Relaxed structures: amorphous Ge0.5Nb0.5O1.37N0.59 on 4H-SiC

The learned potential PET-MAD made the insulator by melting and quenching. DFT then relaxed each cell, the stacks only partly.

A cell of the glass alone (Ge19N23Nb19O51), relaxed in r2SCAN:
112
Lattice="11.9566 -0.0023 -0.108 -0.0023 11.702 -0.0299 -0.108 -0.0299 11.4951" pbc="T T T"
Ge 2.225 0.969 -0.019
O 6.914 6.534 -0.02
O 7.351 9.149 0.077
Ge 2.747 7.889 0.318
O 9.829 1.598 0.566
Nb 8.112 10.69 0.646
N 4.831 4.434 0.698
O 7.328 2.776 0.811
Ge 9.064 3.124 0.817
O 5.694 11.031 0.77
Ge 11.125 0.439 0.883
O 0.266 3.904 0.902
O 9.138 6.363 0.864
O 2.449 6.324 1.154
N 3 9.401 1.327
Nb 7.605 7.73 1.59
O 2.629 0.854 1.678
Ge 5.997 3.387 1.741
N 5.539 8.227 1.733
O 9.116 9.113 1.682
Ge 3.531 5.16 1.843
O 4.97 2.002 1.981
Nb 4.72 10.101 2.036
O 11.214 10.96 2.196
O 11.82 1.662 2.278
Ge 10.118 5.675 2.268
O 2.539 3.771 2.388
N 9.367 3.958 2.397
N 0.529 8.295 2.404
O 8.279 11.535 2.361
Nb 0.699 3.458 2.79
Nb 10.825 8.87 2.789
N 6.242 9.001 2.776
N 11.771 5.297 2.94
Ge 2.045 9.129 2.943
O 7.073 6.676 3.046
O 9.805 7.16 3.136
Nb 3.611 1.459 3.209
O 6.612 3.911 3.332
N 4.323 5.693 3.349
O 4.367 11.47 3.464
Ge 8.277 3.414 3.743
Nb 5.26 7.373 3.737
O 3.642 8.577 3.72
N 1.496 10.608 3.847
Nb 0.394 0.329 3.898
O 1.774 1.861 3.884
Ge 8.765 0.121 4.069
O 8.11 1.752 4.254
O 4.25 2.851 4.456
O 10.923 9.01 4.607
N 10.464 0.187 4.701
N 0.444 3.844 4.883
Ge -0.012 5.644 4.889
O 7.994 10.581 5.031
O 8.998 4.195 5.128
Nb 4.45 4.624 5.153
N 5.246 6.679 5.54
N 0.923 7.124 5.471
O 0.717 0.906 5.945
O 2.941 4.845 6.041
O 10.628 6.187 5.973
Ge 0.558 2.7 6.287
Nb 11.535 8.24 6.318
Ge 2.567 7.768 6.387
Ge 9.378 3.217 6.556
Nb 10.886 0.219 6.664
O 9.319 8.344 6.699
O 11.396 10.159 6.729
O 5.478 4.289 6.792
O 6.554 8.95 6.782
Nb 8.206 9.836 6.806
N 10.853 2.323 6.878
O 7.754 2.713 7.049
Ge 6.16 7.243 6.95
O 8.99 0.063 7.127
N 7.613 6.167 7.124
O 1.197 8.619 7.508
O 1.69 3.114 7.551
Nb 9.473 6.387 7.708
Nb 7.063 4.358 7.789
N 2.566 6.56 7.936
N 9.453 4.424 8.018
O 11.142 7.392 8.199
Nb 2.521 4.738 8.263
O 5.433 7.126 8.568
O 8.385 10.061 8.707
O 10.944 0.043 8.8
O 5.448 11.216 8.836
Nb 1.023 7.193 9.059
O 8.933 1.853 9.297
Nb 9.242 -0.019 9.364
Ge 9.921 3.3 9.447
N 4.053 4.661 9.521
O 9.069 6.66 9.538
N 6.877 4.814 9.621
N 1.104 5.177 9.6
O 11.565 2.817 9.729
Nb 5.272 6.137 10.131
O 5.17 2.127 10.292
Nb 5.319 0.22 10.41
N 1.385 8.065 10.579
O 3.376 0.03 10.683
O 7.419 0.08 10.705
Ge 0.783 3.766 10.75
Ge 8.258 5.621 10.732
Ge 4.013 3.344 10.766
N 2.303 2.688 10.88
N 9.369 4.169 10.935
O 4.161 7.344 11.013
O 9.803 10.973 11.235
O 0.444 0.405 11.395

A cell of the glass alone (Ge19N23Nb19O51), relaxed in r2SCAN:
112
Lattice="12.0892 0.1442 -0.1061 0.1442 12.1166 -0.2459 -0.1061 -0.2459 12.1885" pbc="T T T"
O 7.579 8.074 -0.178
N 11.453 11.184 -0.23
O 4.75 8.237 -0.147
O 1.878 9.246 0.185
N 3.066 1.809 0.474
O 4.602 11.307 0.619
Nb 9.655 11.729 0.737
O 11.356 7.938 0.802
O 9.847 2.18 0.898
Nb 0.197 9.495 0.858
N 7.531 0.488 0.998
Nb 1.807 3.123 1.302
N 9.208 10.081 1.273
O 8.925 4.781 1.362
Nb 10.362 6.424 1.37
Ge 8.032 8.764 1.37
Ge 3.793 0.648 1.703
O 0.248 2.325 1.938
O 8.865 7.363 2.073
O 6.585 9.318 2.19
O 7.032 3.024 2.338
O 2.106 4.791 2.272
O 3.698 9.338 2.259
O 2.598 11.972 2.292
Ge 10.753 2.031 2.43
Ge 6.857 1.253 2.485
N 10.331 0.315 2.698
O 5.138 1.062 2.729
N 0.693 9.77 2.704
Ge 8.388 3.952 2.848
O 11.181 5.714 2.851
O 2.792 2.494 3.037
Ge 2.414 10.398 3.016
Ge 5.18 8.867 3.104
O 5.362 7.11 3.407
N 9.955 3.268 3.555
O 7.798 0.94 3.913
Nb 2.357 4.028 4.006
O 7.704 5.085 4.019
Ge 11.129 4.5 4.264
Nb 9.41 0.023 4.503
N 8.793 10.513 4.516
N 0.68 3.74 4.584
Nb 6.617 6.471 4.654
O 5.154 9.545 4.689
O 10.518 8.264 4.846
N 2.382 10.225 4.827
Nb 0.59 9.497 4.855
O 11.56 11.391 4.873
O 7.717 7.862 4.969
N 0.943 7.69 5.184
O 3.377 4.877 5.421
Ge 9.021 9.027 5.368
O 4.207 0.205 5.511
N 10.689 5.47 5.724
Ge 11.573 7.08 5.768
Nb 4.196 10.755 5.904
N 10.035 1.016 6.071
O 5.851 6.091 6.264
O 11.75 9.982 6.804
Nb 11.556 12.048 6.792
O 7.451 1.163 7.088
Ge 2.939 4.742 7.105
O 9.082 8.97 7.114
O 2.373 3.101 7.23
O 0.744 1.005 7.31
N 5.681 10.906 7.338
Ge 9.101 1.553 7.54
N 9.329 3.35 7.538
O 2.901 10.683 7.47
Nb 9.818 5.054 7.562
O 2.053 6.151 7.595
N 11.478 7.338 7.644
O 8.176 6.014 7.749
Ge 6.057 0.541 7.906
Ge 10.663 8.964 7.888
O 4.434 4.656 8.031
N 4.735 1.635 8.159
Nb 6.366 5.601 8.165
Ge 1.74 1.96 8.425
N 10.057 0.344 8.552
Ge 1.011 7.085 8.681
O 0.291 11.292 8.944
Ge 4.954 3.151 8.961
O 6.562 3.934 9.036
Ge 6.067 10.368 9.027
O 1.609 8.702 9.083
Nb 2.035 10.675 9.086
O 0.746 3.24 9.246
O 10.602 5.17 9.258
O 6.948 11.959 9.301
N 5.783 6.679 9.497
O 7.216 9.127 9.488
N 10.445 9.563 9.536
N 2.375 0.791 9.657
Nb 10.679 11.285 10.002
O 0.848 6.044 10.098
Nb 12.034 4.51 10.346
N 4.894 9.717 10.277
O 3.867 3.205 10.361
O 10.692 2.959 10.702
Nb 6.103 8.078 10.705
Ge 3.522 1.521 10.889
O 2.57 10.794 10.857
O 9.04 11.897 10.928
N 7.791 2.562 11.18
O 5.208 1.004 11.278
Nb 7.099 0.828 11.351
Nb 9.354 3.327 11.882
O 10.566 5.17 11.95
Nb 3.716 9.644 11.913
O 1.053 3.756 11.981

A cell of the glass alone (Ge19N23Nb19O51), relaxed in r2SCAN:
112
Lattice="11.6013 -0.1842 -0.1545 -0.1842 12.0403 0.0168 -0.1545 0.0168 12.3444" pbc="T T T"
Ge 8.419 5.002 -0.058
O 11.197 10.987 -0.074
O 2.249 11.363 0.18
O 7.57 8.05 0.335
O 2.914 4.637 0.503
O 10.145 8.12 0.521
Nb 9.352 1.797 0.615
O 0.495 6.475 0.562
Ge 2.228 6.199 0.68
N 7.891 0.291 0.946
O 10.988 1.354 0.944
O 3.314 2.14 1.169
Nb 0.752 11.059 1.512
N 8.733 5.639 1.637
Ge -0.061 7.812 1.557
O 1.106 9.212 1.612
Ge 7.926 7.295 1.872
O 8.714 2.805 2.039
N 5.66 10.422 2.312
O 2.368 6.649 2.398
Ge 2.317 1.971 2.578
O 10.841 10.834 2.593
Nb 6.751 11.925 2.558
O 1.825 0.284 2.663
O 1.011 3.109 2.731
N 6.262 7.242 2.674
O 8.818 8.45 2.886
O 5.946 1.426 2.998
Ge 8.849 4.284 3.042
Nb 5.337 8.886 3.34
N -0.072 7.557 3.391
O 10.547 1.204 3.696
N 7.125 4.318 3.659
O 4.57 4.793 3.672
Ge 6.039 5.762 3.731
O 3.568 8.487 3.686
O 8.115 11.45 3.831
Ge 11.369 2.811 3.867
Nb 5.518 3.062 3.94
O 3.347 2.33 4.027
N 10.311 4.201 4.041
Nb 1.862 7.497 4.055
Ge 10.073 8.14 4.09
Nb 9.964 11.491 4.126
O 6.059 9.323 5.002
N 10.503 9.671 5.001
O 9.1 7.13 5.202
O 1.566 8.982 5.215
O 6.136 6.511 5.322
O 0.803 2.413 5.39
O 1.843 6.317 5.557
Ge 2.516 2.379 5.668
N 5.639 2.7 5.685
O 10.505 0.011 6.024
O 5.785 11.863 5.976
Nb 7.528 7.45 6.224
Ge 0.329 9.666 6.259
N 3.347 1.002 6.528
O 2.903 3.873 6.486
Ge 5.186 1.284 6.63
O 7.97 9.308 6.739
Nb 5.652 10.15 6.786
O 3.841 10.375 7.19
Nb 2.205 5.491 7.255
O 5.677 8.168 7.267
N 0.915 11.007 7.397
O 4.124 5.755 7.59
O -0.103 8.589 7.619
Ge 2.637 11.664 7.631
Nb 11.01 0.201 7.76
N 7.627 6.517 7.792
O 0.838 4.455 8.018
O 0.88 1.649 8.245
O 5.696 1.386 8.293
O 9.728 1.591 8.303
Ge 8.14 9.824 8.435
O 6.546 10.626 8.383
Nb 5.411 6.675 8.462
N 9.606 10.848 8.666
O 2.04 6.732 8.754
O 9.092 4.326 8.901
Nb 0.181 9.624 9.232
Ge 8.025 5.656 9.324
N 3.374 0.032 9.364
Nb 0.993 3.148 9.469
N 6.232 5.187 9.53
O 7.988 8.451 9.517
Nb 9.159 2.645 9.742
O 4.435 7.654 9.709
Ge 5.001 0.882 9.834
N 0.122 11.584 9.878
O 7.302 2.649 10.011
N 1.837 9.298 9.978
Ge 2.698 7.723 10.095
O 11.061 3.057 10.249
O 2.302 4.213 10.297
O 10.502 8.911 10.391
Ge 6.045 3.747 10.622
Nb 9.868 11.266 10.746
N 4.642 2.597 10.756
Nb 1.82 11.917 10.773
N 8.617 6.252 10.949
N 9.072 0.87 10.996
N 1.804 1.798 10.99
N 5.601 11.843 10.986
Nb 8.778 8.278 11.34
N 8.309 10.289 11.325
Ge 7.222 11.782 11.574
Nb 3.028 3.051 11.776
O 9.147 3.508 11.828
O 2.785 7.215 11.776
O 6.594 4.356 12.198

A cell of the glass alone (Ge19N23Nb19O51), relaxed in r2SCAN:
112
Lattice="12.0123 0.0372 0.315 0.0372 11.5827 0.0498 0.315 0.0498 11.5787" pbc="T T T"
N 7.957 6.642 0.334
O 2.817 1.96 0.475
O 6.218 0.032 0.741
Ge 10.906 4.747 0.943
N 5.195 7.297 0.865
N 10.227 2.912 1.08
O 11.79 6.414 1.322
Nb 11.192 8.124 1.304
N 2.633 8.636 1.29
Nb 6.922 8.053 1.432
O 7.736 2.456 1.613
Ge 5.966 2.703 1.569
Ge 3.728 4.648 1.837
Nb 11.264 1.379 1.928
N 5.509 4.369 2.089
Ge 3.835 7.544 2.073
O 0.1 9.301 2.193
O 2.193 11.337 2.177
N 4.871 1.368 2.318
N 9.738 5.009 2.341
O 9.565 7.961 2.265
O 0.71 1.979 2.396
Ge 1.821 9.682 2.534
O 6.715 9.666 2.497
Nb 2.913 1.494 2.612
O 2.837 3.407 2.648
O 3.076 6.071 2.612
O 10.524 11.335 2.569
Ge 8.919 3.397 2.688
Ge 6.083 11.365 2.666
N 7.203 6.651 3.041
Ge 8.966 6.435 3.106
O 4.789 8.032 3.473
Ge 6.348 5.108 3.569
O 7.28 0.629 3.657
N 9.934 2.266 3.75
O 7.622 3.876 3.888
O 4.843 10.878 3.946
N 2.316 9.115 4.187
Nb 10.891 10.446 4.263
O 2.639 1.221 4.415
Ge 4.16 9.367 4.408
N 0.346 11.094 4.642
O 9.407 6.332 4.804
O 11.092 8.608 4.838
N 5.083 5.109 4.866
Nb 8.389 1.245 5.085
Ge 10.812 3.074 5.207
O 11.658 4.67 5.241
O 9.508 11.318 5.311
Ge 1.263 0.788 5.442
O 0.179 2.116 5.389
Ge 10.066 7.576 5.777
N 2.158 6.274 6.037
Nb 2.183 8.3 6.054
N 9.368 2.758 6.245
Nb 3.835 5.028 6.152
N 4.018 9.036 6.23
O 7.268 1.163 6.543
Nb 0.39 5.411 6.497
O 8.846 8.593 6.464
O 3.283 3.265 6.615
O 11.134 6.823 6.932
N 2.076 0.597 7.041
N 4.943 0.533 7.431
N 1.205 8.901 7.502
Nb 4.97 10.168 7.596
O 12.155 3.784 7.651
O 7.528 4.625 7.664
O 4.736 5.478 7.726
O 6.636 9.428 7.717
Nb 3.292 1.696 7.796
Ge 8.855 3.439 7.828
Ge 6.489 1.429 8.216
Nb 8.515 8.958 8.306
O 5.468 2.925 8.454
Ge 6.034 4.617 8.574
O 0.63 5.795 8.595
O 10.494 9.02 8.588
O 9.955 4.542 8.689
O 8.104 2.116 8.819
O 8.398 7.351 9.117
O 8.464 10.661 9.112
O 4.179 9.759 9.153
O 11.884 11.337 9.166
N 1.426 2.548 9.301
Nb 12.115 9.47 9.298
Nb 11.852 4.314 9.515
O 3.69 1.184 9.685
O 6.254 0.419 9.791
O 10.731 2.351 9.829
Ge 12.132 1.249 9.947
N 6.315 5.639 10.029
O 1.675 9.573 10.311
Nb 8.417 5.766 10.424
O 3.796 7.419 10.369
N 8.24 3.862 10.911
O 10.646 5.277 10.898
Nb 3.341 9.18 10.897
Nb 7.813 10.974 10.943
Ge 4.983 6.256 11.04
Nb 4.783 0.947 11.147
O 11.37 8.71 11.149
Nb 9.253 2.444 11.201
Ge 1.698 2.5 11.162
O 0.767 4.091 11.302
N 0.484 1.082 11.431
O 9.175 0.471 11.513
O 5.763 2.561 11.471
N 7.851 9.266 11.546
O 4.246 10.735 11.579
O 3.871 5.001 11.676

A cell of the glass alone (Ge19N23Nb19O51), relaxed in r2SCAN:
112
Lattice="11.9018 0.0986 -0.3173 0.0986 12.4059 -0.2247 -0.3173 -0.2247 12.5586" pbc="T T T"
Ge 4.024 1.721 -0.127
O 6.813 5.294 -0.087
O 5.244 2.928 0.207
Nb 4.911 4.851 0.233
Nb 8.047 6.628 0.211
O 10.014 0.213 0.456
O 9.794 3.966 0.615
O 4.699 6.926 0.673
O 2.892 10.779 0.655
Nb 5.645 8.464 0.839
O 2.842 1.677 1.174
O 3.819 4.58 1.736
O 7.173 7.683 1.86
O 8.627 5.884 1.986
Ge 10.432 0.756 2.066
O 4.989 9.751 2.129
O 1.981 8.645 2.252
Nb 3.193 10.178 2.446
Nb 9.538 4.025 2.456
N 0.255 1.17 2.599
O 9.419 2.143 2.58
Nb 1.985 1.476 2.882
O 11.249 4.439 2.876
O 10 11.821 2.859
N 2.885 11.973 3.157
O 5.896 5.292 3.334
Nb 7.33 6.44 3.494
O 2.375 3.325 3.66
Nb 3.983 4.669 3.661
Nb 2.112 7.769 3.917
O 8.481 4.699 4.062
N 3.316 6.293 4.062
O 6.245 7.987 4.162
N 3.306 9.296 4.409
O 0.578 6.632 4.456
Nb 9.469 11.438 4.656
O 8.422 9.852 4.765
Nb 0.122 4.501 5.026
Ge 3.055 12.127 4.951
O 2.07 1.27 5.097
O 7.605 12.364 5.13
O 8.182 6.942 5.157
O 9.756 0.976 5.302
O 11.528 2.95 5.289
N 4.502 3.61 5.384
N 11.24 11.079 5.443
O 4.592 0.2 5.626
O 1.279 8.544 5.635
N 10.816 5.608 5.687
Nb 6.977 8.802 5.702
O 10.555 8.39 5.885
Nb 2.808 2.885 5.974
Nb 8.824 5.223 6.137
Ge -0.031 7.171 6.124
O 6.042 10.365 6.147
N 1.754 4.49 6.188
Ge 2.755 9.446 6.181
N 2.343 11.222 6.322
O 9.333 3.524 6.505
Nb 6.218 -0.021 6.554
N 10.213 11.179 6.574
Nb 10.462 1.892 6.651
O 6.867 4.648 6.656
Ge 0.642 11.582 6.913
O 6.104 7.621 6.953
O 6.146 1.804 7.182
Nb 5.451 3.647 7.2
Ge 10.102 9.478 7.208
O 0.204 0.855 7.46
N 8.269 9.193 7.548
N 3.998 5.59 7.591
N 3.487 8.687 7.618
N 3.335 2.617 7.746
Ge 2.169 5.479 7.688
O 8.97 6.191 7.714
N 0.909 6.804 7.655
Ge 4.66 7.24 7.865
O 9.282 1.5 8.111
O 0.599 10.488 8.299
O 11.193 3.276 8.626
Ge 8.794 7.705 8.589
Ge 7.577 10.821 8.576
N 10.494 8.477 8.729
O 5.247 3.685 9.176
Ge 0.157 7.425 9.207
N 1.844 4.486 9.251
Ge 9.751 2.509 9.477
Ge 3.198 8.853 9.454
Nb 3.444 3.348 9.589
O 11.395 6.104 9.682
O 7.562 7.294 9.719
N 4.686 7.748 9.698
O 6.483 10.026 9.752
O 8.924 11.226 9.77
Ge 0.156 4.383 9.935
N 1.439 8.434 10.023
Ge 1.024 10.251 10.047
N 2.888 10.581 10.155
N 8.755 3.678 10.311
Ge 6.282 8.39 10.347
O 10.525 1.244 10.477
O 3.069 1.964 10.834
Nb 10.208 11.987 10.942
N -0.133 10.967 11.152
O 11.592 4.08 11.291
O 3.653 4.628 11.295
Ge 9.826 4.351 11.537
Ge 3.613 10.792 11.796
O 9.336 6.075 11.911
O 4.734 9.449 11.984
N 6.815 8.019 12.074
O 4.378 -0.103 12.269

A periodic stack with two interfaces, and hydrogen caps where the channel is cut (C120Ge17H24N23Nb17O54Si120), relaxed in r2SCAN:
375
Lattice="9.2284 5.328 0 -9.2284 5.328 0 0 0 45.3917" pbc="T T T"
Si -0.026 0.035 0.039
Si -4.618 2.697 -0.003
Si -1.484 2.691 0.03
Si 1.541 2.7 0.023
Si -6.157 5.345 0.011
Si -1.516 7.986 0.019
Si 1.54 8.026 0.022
Si -4.574 8.007 0.084
C -3.06 1.804 0.594
C 3.086 1.799 0.601
C 7.685 4.437 0.639
C -4.619 4.463 0.628
C -1.521 4.452 0.641
C 1.551 4.473 0.604
C 4.632 4.468 0.612
C -3.051 7.074 0.618
C 0.021 7.11 0.625
C 3.083 7.128 0.605
C 0.022 1.797 0.669
C -7.696 4.47 0.654
Si -3.073 1.781 2.501
Si 0.004 1.78 2.534
Si 3.074 1.778 2.515
Si -7.693 4.445 2.526
Si -4.615 4.444 2.515
Si -1.534 4.442 2.518
Si 1.539 4.449 2.502
Si 4.617 4.45 2.509
Si -3.068 7.092 2.515
Si 0.005 7.101 2.513
Si 3.077 7.106 2.504
Si -1.54 9.764 2.519
C -1.538 0.888 3.142
C 1.538 0.888 3.142
C -6.152 3.552 3.142
C -3.076 3.552 3.142
C 0 3.552 3.142
C 3.076 3.552 3.142
C 6.152 3.552 3.142
C -4.614 6.216 3.142
C -1.538 6.216 3.142
C 1.538 6.216 3.142
C 4.614 6.216 3.142
C 0 8.88 3.142
Si -1.538 0.888 5.036
Si 1.538 0.888 5.036
Si -6.152 3.552 5.036
Si -3.076 3.552 5.036
Si 0 3.552 5.036
Si 3.076 3.552 5.036
Si 6.152 3.552 5.036
Si -4.614 6.216 5.036
Si -1.538 6.216 5.036
Si 1.538 6.216 5.036
Si 4.614 6.216 5.036
Si 0 8.88 5.036
C -3.076 1.776 5.666
C 0 1.776 5.666
C 3.076 1.776 5.666
C -7.69 4.44 5.666
C -4.614 4.44 5.666
C -1.538 4.44 5.666
C 1.538 4.44 5.666
C 4.614 4.44 5.666
C 7.69 4.44 5.666
C -3.076 7.104 5.666
C 0 7.104 5.666
C 3.076 7.104 5.666
Si -3.076 1.776 7.554
Si 0 1.776 7.554
Si 3.076 1.776 7.554
Si -7.69 4.44 7.554
Si -4.614 4.44 7.554
Si -1.538 4.44 7.554
Si 1.538 4.44 7.554
Si 4.614 4.44 7.554
Si 7.69 4.44 7.554
Si -3.076 7.104 7.554
Si 0 7.104 7.554
Si 3.076 7.104 7.554
C 0 0 8.178
C -4.614 2.664 8.178
C -1.538 2.664 8.178
C 1.538 2.664 8.178
C 4.614 2.664 8.178
C -6.152 5.328 8.178
C -3.076 5.328 8.178
C 0 5.328 8.178
C 3.076 5.328 8.178
C 6.152 5.328 8.178
C -1.538 7.992 8.178
C 1.538 7.992 8.178
Si 0 0 10.071
Si -4.614 2.664 10.071
Si -1.538 2.664 10.071
Si 1.538 2.664 10.071
Si 4.614 2.664 10.071
Si -6.152 5.328 10.071
Si -3.076 5.328 10.071
Si 0 5.328 10.071
Si 3.076 5.328 10.071
Si 6.152 5.328 10.071
Si -1.538 7.992 10.071
Si 1.538 7.992 10.071
C -3.076 1.776 10.702
C 0 1.776 10.702
C 3.076 1.776 10.702
C -7.69 4.44 10.702
C -4.614 4.44 10.702
C -1.538 4.44 10.702
C 1.538 4.44 10.702
C 4.614 4.44 10.702
C 7.69 4.44 10.702
C -3.076 7.104 10.702
C 0 7.104 10.702
C 3.076 7.104 10.702
H -3.076 1.776 11.772
H 0 1.776 11.772
H 3.076 1.776 11.772
H -7.69 4.44 11.772
H -4.614 4.44 11.772
H -1.538 4.44 11.772
H 1.538 4.44 11.772
H 4.614 4.44 11.772
H 7.69 4.44 11.772
H -3.076 7.104 11.772
H 0 7.104 11.772
H 3.076 7.104 11.772
H -3.076 1.776 15.632
H 0 1.776 15.632
H 3.076 1.776 15.632
H -7.69 4.44 15.632
H -4.614 4.44 15.632
H -1.538 4.44 15.632
H 1.538 4.44 15.632
H 4.614 4.44 15.632
H 7.69 4.44 15.632
H -3.076 7.104 15.632
H 0 7.104 15.632
H 3.076 7.104 15.632
C -3.076 1.776 16.702
C 0 1.776 16.702
C 3.076 1.776 16.702
C -7.69 4.44 16.702
C -4.614 4.44 16.702
C -1.538 4.44 16.702
C 1.538 4.44 16.702
C 4.614 4.44 16.702
C 7.69 4.44 16.702
C -3.076 7.104 16.702
C 0 7.104 16.702
C 3.076 7.104 16.702
Si 0 0 17.333
Si -4.614 2.664 17.333
Si -1.538 2.664 17.333
Si 1.538 2.664 17.333
Si 4.614 2.664 17.333
Si -6.152 5.328 17.333
Si -3.076 5.328 17.333
Si 0 5.328 17.333
Si 3.076 5.328 17.333
Si 6.152 5.328 17.333
Si -1.538 7.992 17.333
Si 1.538 7.992 17.333
C 0 0 19.227
C -4.614 2.664 19.227
C -1.538 2.664 19.227
C 1.538 2.664 19.227
C 4.614 2.664 19.227
C -6.152 5.328 19.227
C -3.076 5.328 19.227
C 0 5.328 19.227
C 3.076 5.328 19.227
C 6.152 5.328 19.227
C -1.538 7.992 19.227
C 1.538 7.992 19.227
Si -3.076 1.776 19.85
Si 0 1.776 19.85
Si 3.076 1.776 19.85
Si -7.69 4.44 19.85
Si -4.614 4.44 19.85
Si -1.538 4.44 19.85
Si 1.538 4.44 19.85
Si 4.614 4.44 19.85
Si 7.69 4.44 19.85
Si -3.076 7.104 19.85
Si 0 7.104 19.85
Si 3.076 7.104 19.85
C -3.076 1.776 21.738
C 0 1.776 21.738
C 3.076 1.776 21.738
C -7.69 4.44 21.738
C -4.614 4.44 21.738
C -1.538 4.44 21.738
C 1.538 4.44 21.738
C 4.614 4.44 21.738
C 7.69 4.44 21.738
C -3.076 7.104 21.738
C 0 7.104 21.738
C 3.076 7.104 21.738
Si -1.538 0.888 22.369
Si 1.538 0.888 22.369
Si -6.152 3.552 22.369
Si -3.076 3.552 22.369
Si 0 3.552 22.369
Si 3.076 3.552 22.369
Si 6.152 3.552 22.369
Si -4.614 6.216 22.369
Si -1.538 6.216 22.369
Si 1.538 6.216 22.369
Si 4.614 6.216 22.369
Si 0 8.88 22.369
C -1.538 0.888 24.262
C 1.538 0.888 24.262
C -6.152 3.552 24.262
C -3.076 3.552 24.262
C 0 3.552 24.262
C 3.076 3.552 24.262
C 6.152 3.552 24.262
C -4.614 6.216 24.262
C -1.538 6.216 24.262
C 1.538 6.216 24.262
C 4.614 6.216 24.262
C 0 8.88 24.262
Si 0.002 1.772 24.887
Si 3.064 1.78 24.901
Si -4.607 4.434 24.868
Si -1.546 4.447 24.868
Si 1.532 4.438 24.9
Si 4.622 4.43 24.921
Si -3.08 7.107 24.91
Si 0.005 7.111 24.913
Si 3.07 7.092 24.88
Si 6.157 7.094 24.871
Si -1.542 9.756 24.898
Si 1.532 9.755 24.89
C -4.614 4.401 26.736
C -1.564 4.452 26.724
C 6.166 7.072 26.741
C -0.026 1.75 26.779
C 3.023 1.766 26.8
C 1.507 4.429 26.8
C -3.097 7.097 26.804
C 0.017 7.118 26.82
C 3.075 7.056 26.753
C -1.546 9.729 26.78
C 1.524 9.728 26.784
C 4.625 4.406 26.851
Si -1.56 2.684 27.321
Si -6.165 5.284 27.308
Si 4.628 7.933 27.297
Si -3.104 5.314 27.393
Si -0.048 5.343 27.375
Si 3.068 5.291 27.406
Si 6.187 5.314 27.439
Si -0.017 10.614 27.372
Si 1.451 2.653 27.456
Si -4.648 7.928 27.478
Si -1.545 7.965 27.483
Si 1.59 7.957 27.471
O -1.576 2.826 28.928
O -6.046 5.15 28.92
O 4.635 7.721 28.914
O -0.277 5.37 29.004
O -0.087 10.571 29.008
O 3.07 5.159 29.071
O 6.42 5.366 29.074
N -3.225 5.453 29.131
O 1.894 7.896 29.104
N -4.927 7.734 29.223
N -1.558 7.785 29.209
N 1.319 2.811 29.25
Ge 2.941 3.498 29.795
Ge -0.323 3.111 30.125
Nb -4.835 5.876 30.187
Nb -1.598 6.23 30.209
Nb 3.44 7.762 30.345
Nb 7.845 5.278 30.41
O -0.961 1.619 31.009
O -5.026 3.911 30.978
N -0.731 4.431 31.284
O -6.538 5.954 31.404
O 3.297 3.744 31.489
O 4.142 6.422 31.502
O -3.347 5.963 31.592
O -0.056 9.852 31.635
N 6.374 4.436 31.764
O 1.956 8.27 31.933
Ge 4.615 4.824 32.021
Ge -7.603 4.808 32.124
N -1.042 7.248 32.105
Ge 0.644 7.244 32.719
Ge -2.113 8.526 32.883
Ge -0.416 4.294 33.039
N 1.104 5.523 33.238
O 0.286 2.674 33.352
Ge -3.188 5.692 33.357
N 4.189 4.696 33.841
O -4.703 4.8 33.811
N -3.347 7.487 33.783
N -7.8 5.324 33.883
N -1.772 4.865 34.171
O -6.066 7.117 34.32
O 0.772 7.986 34.296
Ge 1.348 1.816 34.461
Ge 4.435 2.955 34.454
N -1.541 9.55 34.475
Nb 2.359 5.135 34.62
Ge 0.287 9.615 34.804
O 1.759 3.6 35.318
Ge -5.198 4.942 35.473
O 0.288 1.099 35.808
Nb 6.457 4.677 35.879
O 2.411 6.349 36.045
O -5.62 3.348 36.138
O 4.907 3.617 36.09
O -3.658 5.516 36.136
O 6.696 6.516 36.275
O -0.793 3.515 36.409
Nb -1.836 5.103 36.42
O -6.246 5.921 36.537
O 0.757 9.084 36.493
O -0.811 6.637 36.655
Ge 2.128 7.934 36.694
Ge -0.955 1.85 36.798
O -1.837 9.384 37.327
Nb -0.615 8.101 38.055
Ge -6.108 5.734 38.248
N -2.3 4.672 38.329
O 1.426 7.416 38.284
O -0.82 1.444 38.476
O -6.164 4.156 39.108
O -1.679 7.125 39.095
O -4.604 6.169 39.192
O 0.156 9.415 39.217
N 1.939 1.189 39.337
Nb -2.719 5.499 39.884
Nb 0.186 0.772 39.953
Nb 1.644 8.2 40.237
Nb -5.814 5.495 40.864
O 3.136 7.256 40.957
O 7.858 5.151 41.068
N -4.192 4.601 41.237
N 0.355 7.337 41.221
O 4.694 4.573 41.255
O -1.328 4.922 41.257
N -0.086 2.028 41.411
O 1.657 4.422 41.392
N -7.537 4.617 41.356
N -2.738 7.204 41.42
O -5.692 7.252 41.554
Nb 3.143 5.537 41.845
O -2.873 2.255 41.872
Nb -4.153 8.197 42.042
Nb -1.023 6.613 42.364
Nb 0.312 3.63 42.485
Nb 7.615 6.245 42.49
Ge -3.579 3.668 42.663
Ge -7.842 4.536 43.134
N -0.106 5.315 43.614
N 3.153 5.443 43.628
N -0.065 0.079 43.705
O -3.027 5.068 43.713
O -6.313 5.292 43.744
O 6.347 5.395 43.74
O -1.298 2.711 43.781
O -4.663 2.813 43.754
O 1.443 2.829 43.762
O -1.447 7.865 43.772
O 1.494 8.207 43.771
O -4.434 8.022 43.856
Si 3.095 5.36 45.342
Si -3.062 5.279 45.374
Si 0 5.345 45.35
Si 6.179 5.347 45.377
